Relaxed structures from a DFT study of an O vacancy near the interface of amorphous La2O3 on amorphous SiO2

They can include metastable forms and reference structures, such as a clean host or a free molecule. Learned potentials proposed many of the starting structures, and made any amorphous part.

A reaction's end (H2La36O123Si35), relaxed in HSE06:
196
Lattice="11 0 0 0 11 0 0 0 26.0342" pbc="T T T"
La 4.939 10.504 0.02
Si 1.386 3.869 0.068
O 5.65 8.145 0.251
O 0.967 8.211 0.28
La 1.339 0.841 0.471
O 7.425 10.775 0.546
La 8.761 3.012 0.823
O 2.754 3.34 0.842
O 9.973 0.414 0.851
O 0.147 3.219 0.882
La 10.369 6.476 0.889
O 3.056 10.452 1.061
La 2.862 7.195 1.381
O 6.101 3.42 1.543
O 8.895 4.915 2.275
O 5.425 10.761 2.386
O 9.367 8.144 2.474
O 1.01 6.271 2.572
La 7.21 9.089 2.551
La 6.531 5.477 2.755
O 1.249 0.77 2.933
O 8.541 2.024 2.908
O 4.162 5.815 2.909
La 10.062 0.022 3.309
La 2.71 4.058 3.28
O 3.042 8.42 3.333
La 6.266 1.767 3.369
La 3.253 10.668 3.413
O 6.373 7.553 4.075
O 3.796 2.242 4.156
La 9.501 3.84 4.333
La 10.909 7.399 4.255
O 6.826 4.165 4.475
O 7.935 10.18 4.468
O 0.926 3.851 4.779
O 0.025 9.589 4.894
La 4.004 7.189 4.97
O 10.235 1.608 5.051
La 1.476 1.661 5.512
O 6.442 1.63 5.629
O 3.555 4.964 5.578
O 9.722 5.817 5.651
O 1.686 7.327 5.989
O 2.901 10.699 5.958
La 7.405 8.452 6.149
La 5.324 3.563 6.216
La 8.444 0.891 6.372
La 1.466 5.13 6.78
O 5.241 8.139 6.931
La 1.2 9.456 6.919
O 1.609 2.708 7.572
O 8.76 3.002 7.563
O 7.296 10.284 7.613
La 4.795 10.399 7.824
O 10.527 0.152 7.867
La 8.778 5.562 7.887
O 8.795 7.877 7.946
O 6.236 4.888 8.041
O 5.05 1.931 8.258
O 10.919 5.091 8.588
O 2.76 9.464 8.57
O 2.91 5.257 8.802
La 10.631 2.506 8.967
La 4.737 6.773 9.095
La 7.045 2.878 9.237
La 9.217 9.812 9.238
La 3.201 2.828 9.302
O 5.127 9.174 9.902
O 8.879 1.335 10.076
O 8.423 4.593 10.138
La 1.159 5.753 10.466
O 1.171 3.446 10.625
O 0.11 8.854 10.573
O 2.618 1.007 10.774
La 2.434 9.614 10.753
O 3.068 7.103 11.027
O 6.004 6.602 11.153
O 6.539 2.416 11.533
O 4.133 3.73 11.451
O 8.376 9.813 11.485
La 6.281 8.881 11.757
La 7.943 5.33 12.135
La 8.514 1.167 12.265
Si 5.35 3.12 12.362
La 2.059 2.395 12.484
O 10.665 6.237 12.596
La 10.205 8.75 12.706
La 4.21 6.027 12.757
O -0.001 1.508 13.005
H 3.359 8.473 13.005
O 1.89 4.944 13.122
O 1.425 9.665 13.104
O 5.918 4.405 13.154
O 4.594 2.004 13.293
O 8.793 3.386 13.271
O 8.175 7.551 13.387
H 3.985 8.556 13.416
Si 4.885 0.345 13.536
Si 0.561 5.588 13.786
O 5.695 7.605 13.932
O 9.564 10.702 14.036
O 3.389 0.089 14.267
Si 10.634 0.829 14.441
Si 2.051 10.205 14.479
Si 7.138 7.725 14.63
O 6.098 0.445 14.711
Si 9.438 3.514 14.733
O 10.713 4.53 14.684
O 0.987 6.81 14.838
O 0.959 0.212 15.183
O 9.948 2.067 15.293
O 7.33 9.175 15.343
O 3.516 6.359 15.402
O 2.441 8.919 15.408
O 8.284 4.115 15.721
Si 2.213 7.363 15.729
O 7.467 6.622 15.779
Si 6.712 10.551 15.906
O 5.67 4.8 16.186
Si 7.264 5.159 16.41
Si 4.248 5.438 16.585
O 7.852 0.377 16.715
O 5.496 10.216 16.922
O 3.145 4.313 16.962
O 2.08 7.31 17.346
O 0.997 2.895 17.744
O 4.489 6.443 17.828
Si 8.318 1.148 18.044
O 7.613 5.158 18.005
O 9.925 1.338 18.137
O 7.603 2.591 18.207
Si 2.414 3.532 18.175
Si 3.331 7.439 18.387
O 3.909 8.919 18.522
Si 5.201 9.871 18.456
O 3.435 2.365 18.612
Si 10.785 2.556 18.769
O 9.794 3.835 18.925
Si 8.174 3.939 18.91
O 6.525 9.15 19.097
O 4.853 0.223 19.275
O 7.881 0.347 19.363
O 2.011 4.522 19.401
Si 3.788 1.31 19.78
O 2.88 6.936 19.826
Si 7.628 9.914 20.012
O 0.397 2.179 20.23
O 9.075 9.206 20.212
O 2.452 0.545 20.27
O 7.674 4.062 20.442
Si 2.545 5.534 20.536
O 4.422 2.185 20.99
Si 1.129 1.01 21.09
O 3.885 4.841 21.103
O 0.365 8.215 21.163
O 0.07 10.805 21.173
Si 10.284 9.407 21.295
O 6.891 10.152 21.419
O 1.526 5.948 21.734
Si 4.424 3.538 21.866
Si 7.482 3.83 22.02
Si 1.375 7.508 22.216
O 2.893 8.129 22.204
O 5.902 3.858 22.384
O 1.671 1.534 22.524
O 8.047 2.393 22.533
O 9.568 9.375 22.729
O 8.151 5.025 22.857
Si 6.351 10.104 22.9
O 4.792 9.719 23.072
O 3.528 3.325 23.198
Si 3.895 8.406 23.42
O 6.428 0.555 23.606
O 0.853 7.806 23.711
Si 2.493 2.174 23.772
O 4.923 7.227 23.789
O 7.203 9.034 23.756
Si 7.589 1.67 23.922
Si 8.786 8.708 23.944
O 9.012 7.133 24.064
Si 8.299 5.695 24.318
O 8.842 0.887 24.6
O 1.399 2.965 24.684
O 0.981 10.373 24.729
O 3.411 1.322 24.789
O 3.057 8.717 24.782
Si 1.358 8.857 24.904
O 6.997 2.7 24.98
O 6.851 5.994 25.023
Si 5.502 6.876 25.29
O 9.253 9.337 25.347
O 9.177 4.914 25.374
La 4.878 3.569 25.71
Si 8.866 10.832 25.883
O 1.367 5.442 25.952
O 4.504 5.828 25.989

A reaction's end (H2La36O123Si35), relaxed in HSE06:
196
Lattice="11 0 0 0 11 0 0 0 26.0342" pbc="T T T"
Si 1.331 3.875 0.086
La 4.917 10.456 0.06
O 5.628 8.122 0.252
O 0.927 8.193 0.278
La 1.313 0.831 0.464
O 7.389 10.78 0.578
La 8.71 3.013 0.827
O 9.943 0.415 0.855
O 0.088 3.209 0.88
O 2.698 3.344 0.857
La 10.308 6.496 0.961
O 3.023 10.409 1.065
La 2.785 7.119 1.376
O 5.984 3.368 1.596
O 8.799 4.951 2.245
O 5.382 10.657 2.447
O 0.904 6.194 2.612
O 9.495 8.299 2.604
La 7.239 9.073 2.577
La 6.46 5.416 2.817
O 1.221 0.78 2.887
O 8.5 2.023 2.898
O 4.12 5.851 2.896
La 10.038 0.044 3.31
La 2.75 3.999 3.296
La 6.231 1.7 3.424
O 2.69 8.325 3.397
La 3.163 10.589 3.428
O 6.36 7.548 4.063
O 3.742 2.164 4.177
La 9.6 3.923 4.274
La 0.166 7.576 4.301
O 6.789 4.09 4.525
O 7.946 10.199 4.478
O 0.987 3.76 4.77
O 10.18 1.684 5.03
La 3.976 7.235 4.99
O 0.267 9.84 5.022
La 1.41 1.59 5.503
O 3.591 4.997 5.54
O 9.885 5.829 5.622
O 6.295 1.516 5.697
O 3.116 10.463 5.906
O 1.757 7.409 6.192
La 7.416 8.434 6.154
La 5.29 3.542 6.288
La 8.407 0.947 6.363
La 1.513 5.08 6.788
O 5.242 8.105 6.915
La 1.34 9.592 7.059
O 1.597 2.631 7.527
O 8.682 3.023 7.574
O 7.355 10.275 7.59
La 4.879 10.489 7.682
O 10.501 0.214 7.811
La 8.823 5.551 7.863
O 8.79 7.858 7.933
O 6.284 4.924 8.009
O 5.103 1.957 8.31
O 10.936 4.977 8.573
O 2.925 5.247 8.689
O 2.748 10.723 8.698
La 10.593 2.498 8.908
La 4.78 6.645 9.01
La 9.245 9.829 9.195
La 7.015 2.948 9.32
La 3.083 2.185 9.378
O 4.971 9.151 9.777
O 8.834 1.38 10.057
O 8.416 4.653 10.151
La 1.309 5.57 10.403
O 0.16 8.953 10.457
O 1.204 3.233 10.611
O 3.057 7.032 10.85
La 2.594 9.605 10.795
O 6.065 6.659 11.085
O 2.842 0.914 11.317
O 4.085 3.649 11.399
O 8.398 9.862 11.434
O 6.5 2.412 11.648
La 6.257 8.848 11.629
La 8.547 1.176 12.244
La 7.976 5.389 12.155
H 5.208 0.049 12.428
Si 5.31 3.236 12.37
H 4.084 8.814 12.453
La 2.039 2.503 12.632
O 10.658 6.266 12.569
La 10.26 8.778 12.592
La 4.19 6.308 12.731
O 10.974 1.496 12.962
O 5.863 4.575 13.07
O 1.914 5.033 13.054
O 1.489 9.623 13.059
O 8.79 3.405 13.276
O 8.247 7.61 13.363
O 4.625 2.23 13.53
Si 4.853 0.635 13.734
Si 0.572 5.631 13.742
O 5.775 7.672 13.919
O 9.595 10.671 14.033
O 3.468 0.071 14.307
Si 10.66 0.808 14.404
Si 2.108 10.166 14.42
O 6.176 0.372 14.642
O 10.781 4.504 14.619
Si 7.214 7.755 14.607
Si 9.484 3.511 14.716
O 1.005 6.816 14.829
O 1.032 0.216 15.097
O 10.001 2.059 15.268
O 3.547 6.351 15.382
O 2.514 8.901 15.359
O 7.411 9.167 15.407
O 8.359 4.117 15.74
O 7.539 6.614 15.728
Si 2.245 7.356 15.706
Si 6.776 10.539 15.918
O 5.724 4.808 16.17
Si 7.321 5.172 16.393
Si 4.292 5.431 16.558
O 7.874 0.434 16.695
O 3.193 4.296 16.932
O 5.523 10.281 16.905
O 2.104 7.313 17.321
O 1.006 2.923 17.725
O 4.512 6.436 17.806
Si 8.332 1.185 18.044
O 7.644 5.19 17.997
O 9.938 1.367 18.14
O 7.616 2.625 18.208
Si 2.431 3.551 18.151
Si 3.359 7.441 18.358
Si 5.207 9.897 18.434
O 3.93 8.929 18.457
O 3.424 2.369 18.611
Si 10.802 2.588 18.763
O 9.811 3.864 18.927
Si 8.191 3.972 18.913
O 6.526 9.178 19.079
O 4.836 0.234 19.265
O 7.876 0.369 19.347
O 2.03 4.566 19.353
Si 3.774 1.319 19.783
O 2.918 6.963 19.808
Si 7.612 9.946 20.014
O 0.419 2.21 20.22
O 9.053 9.236 20.234
O 2.443 0.55 20.281
O 7.686 4.08 20.444
Si 2.55 5.563 20.509
O 4.409 2.195 20.99
Si 1.12 1.031 21.094
O 3.867 4.848 21.1
O 0.348 8.25 21.165
O 0.043 10.841 21.175
Si 10.266 9.439 21.312
O 6.852 10.192 21.408
O 1.507 5.972 21.686
Si 4.41 3.549 21.866
Si 7.474 3.84 22.02
Si 1.355 7.52 22.205
O 2.874 8.136 22.2
O 5.892 3.873 22.367
O 1.649 1.556 22.53
O 8.023 2.396 22.539
O 9.559 9.404 22.751
O 8.147 5.022 22.866
Si 6.314 10.127 22.894
O 4.761 9.726 23.071
O 3.517 3.335 23.199
Si 3.872 8.408 23.421
O 6.384 0.575 23.606
O 0.834 7.788 23.705
O 7.177 9.059 23.739
Si 2.465 2.201 23.781
O 4.905 7.231 23.784
Si 7.552 1.68 23.928
Si 8.755 8.723 23.946
O 8.972 7.147 24.047
Si 8.281 5.703 24.326
O 8.793 0.884 24.614
O 1.369 3.003 24.682
O 0.95 10.353 24.727
O 3.369 1.345 24.806
O 3.03 8.701 24.783
Si 1.329 8.838 24.905
O 6.966 2.714 24.988
O 6.825 5.985 25.019
Si 5.471 6.858 25.285
O 9.163 4.938 25.39
O 9.197 9.333 25.368
La 4.827 3.541 25.727
Si 8.825 10.834 25.9
O 1.312 5.453 25.998
O 4.46 5.807 25.964

A reaction's end (La36O123Si35), relaxed in HSE06:
194
Lattice="11 0 0 0 11 0 0 0 26.0342" pbc="T T T"
La 4.934 10.51 0.021
Si 1.385 3.873 0.079
O 0.965 8.213 0.279
O 5.647 8.152 0.253
La 1.336 0.843 0.475
O 7.421 10.786 0.541
La 8.757 3.015 0.826
O 9.968 0.424 0.853
O 0.145 3.224 0.892
O 2.753 3.344 0.853
La 10.367 6.478 0.892
O 3.053 10.45 1.065
La 2.859 7.205 1.387
O 6.106 3.426 1.549
O 8.896 4.923 2.276
O 5.423 10.773 2.388
O 9.369 8.151 2.479
La 7.214 9.1 2.546
O 1.01 6.277 2.576
La 6.535 5.486 2.76
O 1.253 0.778 2.937
O 8.546 2.035 2.915
O 4.165 5.824 2.918
La 10.064 0.036 3.317
La 2.716 4.067 3.289
O 3.033 8.429 3.342
La 6.272 1.771 3.38
La 3.253 10.677 3.418
O 6.379 7.566 4.071
O 3.799 2.252 4.168
La 9.513 3.854 4.333
La 10.918 7.414 4.259
O 6.835 4.179 4.483
O 7.933 10.204 4.46
O 0.937 3.863 4.789
O 0.018 9.601 4.909
La 4.009 7.201 4.975
O 10.244 1.624 5.057
La 1.484 1.675 5.528
O 6.449 1.644 5.64
O 3.561 4.979 5.598
O 9.747 5.822 5.661
O 1.691 7.34 5.994
O 2.902 10.712 5.97
La 7.413 8.473 6.143
La 5.334 3.579 6.225
La 8.454 0.913 6.381
La 1.467 5.149 6.791
O 5.252 8.157 6.922
La 1.206 9.465 6.933
O 1.615 2.731 7.586
O 8.769 3.018 7.575
O 7.307 10.302 7.61
La 4.8 10.41 7.825
O 10.537 0.169 7.881
La 8.787 5.579 7.894
O 8.8 7.893 7.941
O 6.244 4.907 8.046
O 5.055 1.952 8.269
O 10.928 5.119 8.607
O 2.774 9.448 8.578
O 2.908 5.302 8.841
La 10.638 2.523 8.985
La 4.756 6.803 9.099
La 7.052 2.897 9.247
La 9.216 9.824 9.241
La 3.21 2.851 9.317
O 5.168 9.17 9.868
O 8.882 1.349 10.087
O 8.43 4.609 10.143
La 1.173 5.777 10.48
O 1.174 3.468 10.635
O 0.103 8.846 10.579
O 2.626 1.031 10.779
La 2.428 9.62 10.771
O 3.091 7.185 11.095
O 6.009 6.61 11.16
O 4.138 3.754 11.464
O 8.381 9.823 11.486
O 6.557 2.461 11.55
La 6.28 8.889 11.753
La 7.943 5.327 12.145
La 8.518 1.169 12.274
Si 5.354 3.148 12.377
La 2.068 2.412 12.493
O 10.637 6.237 12.623
La 10.192 8.741 12.707
La 4.206 6.071 12.779
O 0.031 1.467 13.01
O 1.885 4.964 13.106
O 1.457 9.594 13.087
O 5.913 4.43 13.183
O 4.605 2.01 13.289
O 8.821 3.378 13.274
O 8.111 7.569 13.374
Si 4.868 0.342 13.507
Si 0.559 5.589 13.794
O 5.616 7.696 13.912
O 9.555 10.689 14.037
O 3.368 0.109 14.231
Si 10.648 0.793 14.444
Si 2.076 10.159 14.451
Si 7.069 7.739 14.616
O 6.088 0.409 14.679
Si 9.462 3.498 14.738
O 10.739 4.513 14.696
O 0.999 6.803 14.847
O 0.956 0.124 15.178
O 9.976 2.047 15.291
O 2.545 8.873 15.342
O 3.531 6.307 15.404
O 7.308 9.156 15.382
O 8.3 4.107 15.716
O 7.38 6.589 15.727
Si 2.249 7.34 15.713
Si 6.69 10.549 15.905
O 5.664 4.73 16.214
Si 7.252 5.134 16.396
Si 4.249 5.391 16.598
O 7.827 0.391 16.707
O 5.471 10.246 16.928
O 3.13 4.285 16.974
O 2.097 7.316 17.328
O 0.988 2.87 17.753
O 4.489 6.41 17.831
Si 8.297 1.153 18.041
O 7.625 5.166 17.987
O 9.905 1.334 18.139
O 7.591 2.6 18.208
Si 2.402 3.509 18.189
Si 3.339 7.421 18.381
O 3.922 8.898 18.523
Si 5.198 9.869 18.459
O 3.426 2.347 18.628
Si 10.771 2.544 18.776
O 9.79 3.83 18.927
Si 8.171 3.948 18.906
O 6.532 9.149 19.079
O 4.843 0.205 19.301
O 7.86 0.353 19.362
O 1.995 4.505 19.41
Si 3.781 1.297 19.799
O 2.867 6.922 19.815
Si 7.625 9.913 20.004
O 0.382 2.169 20.238
O 9.079 9.216 20.202
O 2.443 0.537 20.289
O 7.67 4.08 20.437
Si 2.534 5.525 20.535
O 4.416 2.177 21.005
Si 1.119 1.008 21.105
O 3.875 4.834 21.102
O 0.362 8.214 21.161
O 0.063 10.803 21.193
Si 10.279 9.404 21.296
O 6.887 10.13 21.414
O 1.519 5.947 21.735
Si 4.419 3.537 21.871
Si 7.478 3.843 22.016
Si 1.372 7.508 22.215
O 2.893 8.125 22.202
O 5.899 3.864 22.379
O 1.663 1.544 22.533
O 8.048 2.407 22.53
O 9.554 9.364 22.725
O 8.142 5.038 22.857
Si 6.349 10.103 22.896
O 4.788 9.722 23.071
O 3.528 3.329 23.206
Si 3.892 8.409 23.419
O 6.431 0.561 23.587
O 0.85 7.81 23.709
Si 2.491 2.179 23.781
O 4.92 7.23 23.792
O 7.196 9.039 23.764
Si 7.586 1.678 23.915
Si 8.778 8.711 23.95
O 9.005 7.137 24.082
Si 8.292 5.697 24.324
O 8.84 0.897 24.597
O 1.398 2.968 24.695
O 0.977 10.376 24.731
O 3.409 1.324 24.795
O 3.054 8.721 24.779
Si 1.355 8.86 24.903
O 6.988 2.702 24.977
O 6.844 5.993 25.03
Si 5.497 6.881 25.294
O 9.252 9.348 25.347
O 9.172 4.911 25.375
La 4.877 3.576 25.72
Si 8.863 10.843 25.881
O 1.364 5.446 25.959
O 4.497 5.835 25.995
